Relaxed structures from a DFT study of gaseous BH(OEt); name: ethoxohydridoboron

They can include metastable forms and fragments. An ion may have rearranged or come apart. Learned potentials proposed many of the starting structures.

The neutral form of BH(OEt) (1 B, 2 C, 6 H and 1 O atoms, doublet), relaxed in ωB97X-D3(BJ):
10
pbc="F F F"
B -0.277 -1.551 1.47
H -1.103 -2.237 2.012
C 0.05 0.516 -1.2
C 0.36 0.481 0.281
O -0.586 -0.368 0.956
H 0.733 1.202 -1.708
H 0.167 -0.478 -1.64
H -0.974 0.854 -1.37
H 1.37 0.109 0.47
H 0.259 1.472 0.729

The cation of BH(OEt) (1 B, 2 C, 6 H and 1 O atoms, charge +1, singlet), relaxed in ωB97X-D3(BJ):
10
pbc="F F F"
B -0.721 -1.446 1.583
H -1.24 -2.327 2.158
C 0.075 0.458 -1.237
C 0.467 0.584 0.206
O -0.184 -0.537 0.991
H 0.561 1.28 -1.769
H 0.427 -0.48 -1.669
H -1.002 0.557 -1.372
H 1.526 0.435 0.405
H 0.092 1.476 0.703

The anion of BH(OEt) (1 B, 2 C, 6 H and 1 O atoms, charge -1, singlet), relaxed in ωB97X-D3(BJ):
10
pbc="F F F"
B -0.149 -1.626 1.418
H -1.179 -2.121 1.927
C 0.038 0.505 -1.183
C 0.346 0.481 0.308
O -0.564 -0.354 0.989
H 0.712 1.191 -1.71
H 0.167 -0.501 -1.592
H -0.994 0.821 -1.36
H 1.364 0.111 0.478
H 0.259 1.495 0.726
